Relaxed surfaces of LiPd2Be15 (R-3m)

Miller indices refer to the conventional cell with roughly a = 4.2 Å, c = 31.6 Å. A slab's termination, or an adsorbate's site, needn't be the most stable one. Unless it was free, the lattice is the bulk crystal's, which may come from another functional.

A (0001) slab (15 Be, 1 Li and 2 Pd atoms), relaxed in r2SCAN with the first 6 atoms held:
18
Lattice="4.2333 0 0 -2.1167 3.6662 0 0 0 23.4433" pbc="T T F"
Be 0 1.224 10.622
Be -1.056 3.054 10.622
Be 1.056 3.054 10.622
Be 0 0 12.415
Li 2.117 1.222 12.412
Be 0 2.444 12.409
Be 2.812 0.017 7.077
Be 0.725 1.222 7.077
Be 2.813 2.427 7.077
Be 0 0 8.802
Be 0 2.444 8.801
Pd 2.117 1.222 9.263
Be 0 1.222 14.195
Be -1.058 3.055 14.195
Be 1.058 3.055 14.195
Pd 2.117 1.222 15.54
Be 0 0 15.99
Be 0 2.444 15.99

A (10-11) slab (45 Be, 3 Li and 6 Pd atoms), relaxed in r2SCAN with the first 18 atoms held:
54
Lattice="4.2333 0 0 -2.1167 10.614 0 0 0 24.7971" pbc="T T F"
Be 2.117 0.123 10.782
Be 1.057 1.989 11.181
Be 3.176 1.989 11.181
Be 0 6.889 11.228
Be 2.117 5.518 11.387
Be 0 4.147 11.546
Be -1.057 9.048 11.592
Be 1.057 9.048 11.592
Be 0 0.299 11.992
Be 2.117 7.39 12.4
Pd 2.117 3.556 12.844
Be 0 2.199 13
Li 2.117 0.422 13.208
Be -1.058 5.729 13.208
Be 1.058 5.729 13.208
Be 2.117 9.259 13.415
Pd 0 7.902 13.571
Be 0 4.068 14.015
Be 2.117 10.342 7.208
Be 1.014 1.612 7.631
Be 3.219 1.612 7.631
Be 0 4.987 7.774
Be 2.117 6.311 7.907
Be -1.094 8.542 7.869
Be 1.094 8.542 7.869
Be 0 10.433 7.993
Be 2.117 3.847 8.227
Be 0 6.914 8.693
Pd 0 3.104 9.182
Be 2.117 1.821 9.352
Be -1.048 5.294 9.597
Be 1.048 5.294 9.597
Li 2.117 10.584 9.575
Be 0 8.807 9.716
Pd 2.117 7.49 9.967
Be 2.117 3.655 10.431
Be 0 0.56 14.442
Be 1.052 2.418 14.847
Be 3.181 2.418 14.847
Be 2.117 7.279 14.797
Be 0 5.923 15.045
Be 2.117 4.603 15.116
Be -1.065 9.496 15.225
Be 1.065 9.496 15.225
Be 2.117 0.734 15.628
Be 0 7.798 16.012
Pd 0 3.998 16.46
Be 2.117 2.635 16.657
Be -1.08 6.178 16.883
Be 1.08 6.178 16.883
Li 0 0.968 17
Pd 2.117 8.379 17.014
Be 0 9.672 17.039
Be 2.117 4.492 17.487

A (01-12) slab (45 Be, 3 Li and 6 Pd atoms), relaxed in r2SCAN with the first 20 atoms held:
54
Lattice="4.2333 0 0 0 10.823 0 0 0 24.5203" pbc="T T F"
Be 0 8.632 10.237
Pd 2.117 5.266 10.711
Be 0 6.596 11.021
Be 0 1.583 11.112
Be 2.117 2.928 11.424
Li 2.117 8.339 11.424
Be 0 4.272 11.736
Be 0 10.083 11.827
Pd 2.117 0.59 12.136
Be 0 8.046 12.61
Be 1.057 6.182 12.805
Be 3.176 6.182 12.805
Be 2.117 4.35 13.008
Be 1.058 2.514 13.21
Be 3.175 2.514 13.21
Be 0 0.678 13.411
Be 1.059 9.668 13.614
Be 3.174 9.668 13.614
Be 2.117 7.804 13.809
Pd 0 4.438 14.283
Pd 0 6.051 7.341
Be 2.117 7.081 7.433
Li 0 9.295 7.722
Be 0 3.673 7.824
Be 2.117 2.479 7.92
Be 2.117 0.228 8.194
Be 2.117 4.898 8.288
Pd 0 1.418 8.621
Be 2.117 8.852 8.987
Be 1.054 7.009 9.241
Be 3.179 7.009 9.241
Be 0 5.149 9.469
Be 1.057 3.34 9.654
Be 3.177 3.34 9.654
Be 2.117 1.499 9.893
Be 1.046 10.474 9.977
Be 3.187 10.474 9.977
Be 2.117 0.788 14.636
Be 2.117 5.737 14.636
Be 0 2.095 14.981
Li 0 7.439 14.959
Be 2.117 3.447 15.342
Be 2.117 9.261 15.392
Pd 0 10.581 15.721
Be 1.02 5.334 16.409
Be 3.213 5.334 16.409
Be 2.117 7.127 16.441
Be 0 3.534 16.462
Be 1.101 1.718 16.693
Be 3.132 1.718 16.693
Be 2.117 10.76 16.805
Be 1.015 8.839 17.07
Be 3.219 8.839 17.07
Be 0 7.006 17.286

A (01-15) slab (60 Be, 4 Li and 8 Pd atoms), relaxed in r2SCAN with the first 27 atoms held:
72
Lattice="4.2333 0 0 2.1167 12.186 0 0 0 26.6226" pbc="T T F"
Be 3.174 7.881 11
Be 5.293 7.881 11
Be 4.233 2.142 11.206
Be 2.117 11.897 11.208
Be 2.117 9.72 11.361
Pd 2.117 0.891 11.894
Be 2.117 3.336 11.898
Pd 2.117 5.78 11.902
Be 4.233 9.137 12.435
Be 4.233 4.53 12.59
Be 4.233 6.961 12.588
Be 3.176 10.976 12.796
Be 5.291 10.976 12.796
Be 4.233 0.602 13.139
Be 1.058 2.416 13.484
Be 3.175 2.416 13.484
Li 2.117 8.509 13.484
Be 2.117 4.231 13.829
Be 1.057 6.042 14.172
Be 3.176 6.042 14.172
Be 2.117 0.303 14.378
Be 4.233 10.058 14.38
Be 4.233 7.882 14.533
Be 4.233 1.497 15.07
Pd 4.233 3.942 15.074
Pd 2.117 11.239 15.066
Be 2.117 7.299 15.607
Li 4.233 0.262 7.154
Be 1.107 5.911 7.338
Be 3.127 5.911 7.338
Be 2.117 7.735 7.586
Be 3.219 9.704 7.935
Be 5.247 9.704 7.935
Be 2.117 1.684 8.062
Be 4.233 11.529 8.246
Be 2.117 4.052 8.374
Pd 4.233 7.574 8.654
Pd 4.233 2.705 8.778
Be 4.233 5.037 8.764
Be 2.117 11.014 9.182
Be 2.117 8.763 9.407
Be 2.117 6.282 9.496
Be 1.045 0.654 9.575
Be 3.188 0.654 9.575
Be 2.117 2.47 9.992
Li 4.233 10.364 10.346
Be 1.049 4.255 10.375
Be 3.184 4.255 10.375
Be 4.233 6.078 10.65
Be 2.117 2.693 15.783
Be 2.117 5.103 15.829
Be 3.173 9.146 15.957
Be 5.293 9.146 15.957
Be 4.233 10.944 16.312
Be 1.059 0.544 16.64
Be 3.175 0.544 16.64
Li 4.233 6.632 16.609
Be 4.233 2.369 16.941
Be 2.117 10.781 17.418
Be 1.062 4.15 17.461
Be 3.171 4.15 17.461
Be 2.117 8.257 17.517
Be 2.117 5.973 17.969
Pd 2.117 2.02 18.197
Pd 4.233 9.432 18.215
Be 4.233 11.807 18.351
Be 4.233 0.821 18.564
Be 4.233 5.558 18.731
Be 4.233 2.985 18.913
Be 3.224 7.45 19.044
Be 5.242 7.45 19.044
Be 2.117 9.503 19.17
